Relaxed structures from a DFT study of the reaction AsH3(g) → AsH2* + H* (dissociative adsorption) at facing atoms of two dimer rows (bare Si and bare Si) on clean Si(001)-2×1

They can include metastable forms and reference structures, such as a clean host or a free molecule. Learned potentials proposed many of the starting structures, and made any amorphous part.

A slab (AsH35Si112), relaxed in r2SCAN+rVV10 with the first 64 atoms held:
148
Lattice="15.3748 0 0 0 15.3748 0 0 0 25" pbc="T T F"
H 1.922 0.789 6
H 5.766 0.789 6
H 9.609 0.789 6
H 13.453 0.789 6
H 1.922 3.055 6
H 5.766 3.055 6
H 9.609 3.055 6
H 13.453 3.055 6
H 1.922 4.633 6
H 5.766 4.633 6
H 9.609 4.633 6
H 13.453 4.633 6
H 1.922 6.899 6
H 5.766 6.899 6
H 9.609 6.899 6
H 13.453 6.899 6
H 1.922 8.476 6
H 5.766 8.476 6
H 9.609 8.476 6
H 13.453 8.476 6
H 1.922 10.742 6
H 5.766 10.742 6
H 9.609 10.742 6
H 13.453 10.742 6
H 1.922 12.32 6
H 5.766 12.32 6
H 9.609 12.32 6
H 13.453 12.32 6
H 1.922 14.586 6
H 5.766 14.586 6
H 9.609 14.586 6
H 13.453 14.586 6
Si 1.922 1.922 6.968
Si 5.766 1.922 6.968
Si 9.609 1.922 6.968
Si 13.453 1.922 6.968
Si 1.922 5.766 6.968
Si 5.766 5.766 6.968
Si 9.609 5.766 6.968
Si 13.453 5.766 6.968
Si 1.922 9.609 6.968
Si 5.766 9.609 6.968
Si 9.609 9.609 6.968
Si 13.453 9.609 6.968
Si 1.922 13.453 6.968
Si 5.766 13.453 6.968
Si 9.609 13.453 6.968
Si 13.453 13.453 6.968
Si 0 1.922 8.327
Si 3.844 1.922 8.327
Si 7.687 1.922 8.327
Si 11.531 1.922 8.327
Si 0 5.766 8.327
Si 3.844 5.766 8.327
Si 7.687 5.766 8.327
Si 11.531 5.766 8.327
Si 0 9.609 8.327
Si 3.844 9.609 8.327
Si 7.687 9.609 8.327
Si 11.531 9.609 8.327
Si 0 13.453 8.327
Si 3.844 13.453 8.327
Si 7.687 13.453 8.327
Si 11.531 13.453 8.327
Si 3.861 0 9.685
Si 7.623 0 9.682
Si 11.55 0 9.685
Si 15.314 0 9.683
Si 3.902 3.844 9.684
Si 7.67 3.843 9.686
Si 11.597 3.844 9.684
Si 15.357 3.842 9.684
Si 3.858 7.687 9.684
Si 7.623 7.687 9.679
Si 11.551 7.687 9.685
Si 15.31 7.687 9.679
Si 3.902 11.531 9.684
Si 7.67 11.531 9.686
Si 11.597 11.53 9.684
Si 15.357 11.533 9.684
Si 1.895 0 10.943
Si 9.579 0 10.94
Si 1.946 3.844 10.945
Si 9.641 3.845 10.941
Si 1.888 7.687 10.937
Si 9.578 7.687 10.935
Si 1.946 11.531 10.945
Si 9.641 11.53 10.941
Si 5.738 0 11.142
Si 13.427 0 11.142
Si 5.792 3.841 11.141
Si 13.484 3.847 11.144
Si 5.738 7.687 11.136
Si 13.427 7.687 11.143
Si 5.792 11.534 11.141
Si 13.484 11.527 11.144
Si 1.923 1.92 12.269
Si 9.612 1.922 12.268
Si 1.917 5.764 12.26
Si 9.611 5.769 12.267
Si 1.917 9.61 12.259
Si 9.611 9.605 12.266
Si 1.924 13.455 12.27
Si 9.612 13.452 12.268
Si 13.46 1.923 12.549
Si 5.761 5.766 12.543
Si 5.761 9.609 12.543
Si 13.46 13.451 12.549
Si 5.765 1.92 12.553
Si 13.468 5.769 12.555
Si 13.468 9.605 12.555
Si 5.765 13.454 12.553
Si 0.112 1.818 13.805
Si 7.796 1.812 13.804
Si 3.738 2.028 13.808
Si 11.432 2.032 13.8
Si 3.715 5.677 13.759
Si 11.431 5.663 13.801
Si 0.121 5.893 13.817
Si 7.789 5.87 13.795
Si 0.121 9.481 13.816
Si 7.789 9.503 13.796
Si 3.715 9.699 13.759
Si 11.43 9.713 13.801
Si 3.738 13.349 13.809
Si 11.432 13.344 13.8
Si 0.111 13.556 13.806
Si 7.796 13.56 13.804
Si 2.843 0.001 14.542
Si 10.555 0 14.536
Si 8.682 3.843 14.53
Si 0.994 3.856 14.524
Si 10.547 7.688 14.549
Si 0.994 11.518 14.524
Si 8.682 11.53 14.53
Si 2.977 7.688 14.754
Si 3.218 3.864 15.232
Si 3.218 11.512 15.231
Si 0.619 0 15.265
Si 8.331 -0.001 15.26
Si 10.905 3.847 15.258
Si 0.623 7.687 15.33
Si 8.307 7.686 15.259
Si 10.905 11.529 15.258
H 5.691 7.688 16.703
As 4.188 7.688 16.85
H 3.974 6.528 17.773
H 3.973 8.847 17.774

A slab (AsH37Si112), relaxed in r2SCAN+rVV10 with the first 64 atoms held:
150
Lattice="15.3748 0 0 0 15.3748 0 0 0 25" pbc="T T F"
H 1.922 0.789 6
H 5.766 0.789 6
H 9.609 0.789 6
H 13.453 0.789 6
H 1.922 3.055 6
H 5.766 3.055 6
H 9.609 3.055 6
H 13.453 3.055 6
H 1.922 4.633 6
H 5.766 4.633 6
H 9.609 4.633 6
H 13.453 4.633 6
H 1.922 6.899 6
H 5.766 6.899 6
H 9.609 6.899 6
H 13.453 6.899 6
H 1.922 8.476 6
H 5.766 8.476 6
H 9.609 8.476 6
H 13.453 8.476 6
H 1.922 10.742 6
H 5.766 10.742 6
H 9.609 10.742 6
H 13.453 10.742 6
H 1.922 12.32 6
H 5.766 12.32 6
H 9.609 12.32 6
H 13.453 12.32 6
H 1.922 14.586 6
H 5.766 14.586 6
H 9.609 14.586 6
H 13.453 14.586 6
Si 1.922 1.922 6.968
Si 5.766 1.922 6.968
Si 9.609 1.922 6.968
Si 13.453 1.922 6.968
Si 1.922 5.766 6.968
Si 5.766 5.766 6.968
Si 9.609 5.766 6.968
Si 13.453 5.766 6.968
Si 1.922 9.609 6.968
Si 5.766 9.609 6.968
Si 9.609 9.609 6.968
Si 13.453 9.609 6.968
Si 1.922 13.453 6.968
Si 5.766 13.453 6.968
Si 9.609 13.453 6.968
Si 13.453 13.453 6.968
Si 0 1.922 8.327
Si 3.844 1.922 8.327
Si 7.687 1.922 8.327
Si 11.531 1.922 8.327
Si 0 5.766 8.327
Si 3.844 5.766 8.327
Si 7.687 5.766 8.327
Si 11.531 5.766 8.327
Si 0 9.609 8.327
Si 3.844 9.609 8.327
Si 7.687 9.609 8.327
Si 11.531 9.609 8.327
Si 0 13.453 8.327
Si 3.844 13.453 8.327
Si 7.687 13.453 8.327
Si 11.531 13.453 8.327
Si 3.859 0 9.687
Si 7.624 0 9.681
Si 11.548 0 9.689
Si 15.312 0 9.683
Si 3.897 3.843 9.685
Si 7.67 3.842 9.686
Si 11.585 3.842 9.686
Si 15.355 3.842 9.687
Si 3.871 7.687 9.677
Si 7.631 7.687 9.677
Si 11.559 7.687 9.679
Si 15.317 7.687 9.677
Si 3.897 11.532 9.685
Si 7.67 11.532 9.686
Si 11.584 11.532 9.686
Si 15.355 11.533 9.687
Si 1.89 0 10.945
Si 9.576 0 10.942
Si 1.902 7.687 10.924
Si 9.59 7.687 10.926
Si 1.943 3.847 10.954
Si 9.631 3.848 10.956
Si 1.943 11.528 10.954
Si 9.631 11.527 10.957
Si 5.74 0 11.142
Si 13.429 0 11.148
Si 5.789 3.839 11.134
Si 13.475 3.837 11.139
Si 5.75 7.687 11.133
Si 13.436 7.687 11.138
Si 5.789 11.535 11.134
Si 13.475 11.538 11.139
Si 1.928 1.92 12.277
Si 9.611 1.918 12.276
Si 1.954 5.779 12.257
Si 9.642 5.78 12.26
Si 1.954 9.595 12.256
Si 9.642 9.595 12.26
Si 1.927 13.455 12.277
Si 9.611 13.457 12.277
Si 5.752 5.761 12.533
Si 13.437 5.758 12.539
Si 5.752 9.614 12.533
Si 13.437 9.616 12.539
Si 5.774 13.453 12.55
Si 5.774 1.922 12.55
Si 13.46 1.92 12.561
Si 13.46 13.455 12.56
Si 0.117 1.804 13.821
Si 7.796 1.802 13.816
Si 3.75 2.024 13.806
Si 11.428 2.019 13.812
Si 3.727 5.715 13.787
Si 11.412 5.712 13.797
Si 0.109 5.804 13.754
Si 7.794 5.807 13.754
Si 0.109 9.569 13.753
Si 7.794 9.567 13.754
Si 3.727 9.659 13.786
Si 11.412 9.662 13.797
Si 3.75 13.351 13.806
Si 11.429 13.358 13.812
Si 0.116 13.57 13.821
Si 7.795 13.572 13.817
Si 1.046 3.815 14.534
Si 8.719 3.813 14.534
Si 1.045 11.559 14.534
Si 8.718 11.561 14.534
Si 2.872 0 14.552
Si 10.528 0.001 14.552
Si 0.8 7.687 15
Si 3.203 7.687 14.975
Si 8.479 7.687 15.007
Si 10.881 7.687 14.976
Si 3.26 3.866 15.227
Si 10.929 3.862 15.227
Si 3.259 11.509 15.226
Si 10.928 11.513 15.225
Si 0.648 -0.001 15.278
Si 8.301 0 15.288
H 0.242 7.686 16.382
H 7.912 7.686 16.385
H 11.387 7.688 16.381
As 4.207 7.688 17.135
H 3.292 6.588 17.643
H 3.285 8.782 17.645

A slab (AsH35Si112), relaxed in r2SCAN+rVV10 with the first 64 atoms held:
148
Lattice="15.3748 0 0 0 15.3748 0 0 0 25" pbc="T T F"
H 1.922 0.789 6
H 5.766 0.789 6
H 9.609 0.789 6
H 13.453 0.789 6
H 1.922 3.055 6
H 5.766 3.055 6
H 9.609 3.055 6
H 13.453 3.055 6
H 1.922 4.633 6
H 5.766 4.633 6
H 9.609 4.633 6
H 13.453 4.633 6
H 1.922 6.899 6
H 5.766 6.899 6
H 9.609 6.899 6
H 13.453 6.899 6
H 1.922 8.476 6
H 5.766 8.476 6
H 9.609 8.476 6
H 13.453 8.476 6
H 1.922 10.742 6
H 5.766 10.742 6
H 9.609 10.742 6
H 13.453 10.742 6
H 1.922 12.32 6
H 5.766 12.32 6
H 9.609 12.32 6
H 13.453 12.32 6
H 1.922 14.586 6
H 5.766 14.586 6
H 9.609 14.586 6
H 13.453 14.586 6
Si 1.922 1.922 6.968
Si 5.766 1.922 6.968
Si 9.609 1.922 6.968
Si 13.453 1.922 6.968
Si 1.922 5.766 6.968
Si 5.766 5.766 6.968
Si 9.609 5.766 6.968
Si 13.453 5.766 6.968
Si 1.922 9.609 6.968
Si 5.766 9.609 6.968
Si 9.609 9.609 6.968
Si 13.453 9.609 6.968
Si 1.922 13.453 6.968
Si 5.766 13.453 6.968
Si 9.609 13.453 6.968
Si 13.453 13.453 6.968
Si 0 1.922 8.327
Si 3.844 1.922 8.327
Si 7.687 1.922 8.327
Si 11.531 1.922 8.327
Si 0 5.766 8.327
Si 3.844 5.766 8.327
Si 7.687 5.766 8.327
Si 11.531 5.766 8.327
Si 0 9.609 8.327
Si 3.844 9.609 8.327
Si 7.687 9.609 8.327
Si 11.531 9.609 8.327
Si 0 13.453 8.327
Si 3.844 13.453 8.327
Si 7.687 13.453 8.327
Si 11.531 13.453 8.327
Si 3.862 0 9.687
Si 7.624 0 9.681
Si 11.547 0 9.687
Si 15.313 0 9.681
Si 3.898 3.843 9.684
Si 7.669 3.842 9.685
Si 11.581 3.843 9.686
Si 15.357 3.842 9.685
Si 3.869 7.687 9.682
Si 7.634 7.687 9.681
Si 11.556 7.687 9.679
Si 15.319 7.687 9.679
Si 3.898 11.532 9.684
Si 7.669 11.533 9.685
Si 11.581 11.532 9.686
Si 15.358 11.533 9.685
Si 1.892 0 10.94
Si 9.575 0 10.942
Si 1.9 7.687 10.936
Si 9.594 7.687 10.936
Si 1.945 3.847 10.953
Si 9.629 3.846 10.959
Si 1.945 11.528 10.953
Si 9.629 11.529 10.959
Si 5.741 0 11.144
Si 13.429 0 11.142
Si 5.789 3.836 11.132
Si 13.476 3.835 11.132
Si 5.75 7.687 11.136
Si 13.436 7.687 11.134
Si 5.789 11.538 11.133
Si 13.475 11.539 11.132
Si 1.925 1.918 12.273
Si 9.61 1.917 12.276
Si 1.957 5.776 12.267
Si 9.639 5.778 12.27
Si 1.958 9.599 12.267
Si 9.639 9.596 12.27
Si 1.926 13.457 12.273
Si 9.609 13.458 12.277
Si 5.754 5.755 12.532
Si 13.436 5.757 12.529
Si 5.753 9.619 12.532
Si 13.435 9.617 12.53
Si 5.773 1.921 12.554
Si 13.46 1.919 12.552
Si 5.773 13.454 12.554
Si 13.461 13.455 12.551
Si 0.113 1.804 13.813
Si 7.797 1.8 13.819
Si 3.745 2.023 13.805
Si 11.432 2.017 13.803
Si 3.735 5.708 13.791
Si 11.424 5.696 13.796
Si 0.094 5.796 13.758
Si 7.79 5.8 13.759
Si 0.094 9.577 13.759
Si 7.79 9.574 13.759
Si 3.735 9.667 13.791
Si 11.423 9.678 13.796
Si 3.746 13.353 13.805
Si 11.433 13.358 13.804
Si 0.112 13.569 13.812
Si 7.796 13.574 13.82
Si 2.854 0.001 14.545
Si 10.541 0 14.542
Si 1.038 3.813 14.537
Si 8.723 3.809 14.53
Si 1.039 11.559 14.536
Si 8.722 11.565 14.53
Si 0.826 7.686 14.932
Si 10.86 7.687 14.895
Si 3.223 7.688 14.972
Si 8.479 7.687 15.002
Si 10.934 3.85 15.228
Si 3.254 3.862 15.23
Si 3.254 11.514 15.23
Si 10.934 11.524 15.227
Si 0.63 -0.001 15.275
Si 8.319 0 15.286
H 7.931 7.686 16.386
As 4.208 7.688 17.139
H 3.289 6.587 17.64
H 3.284 8.783 17.643
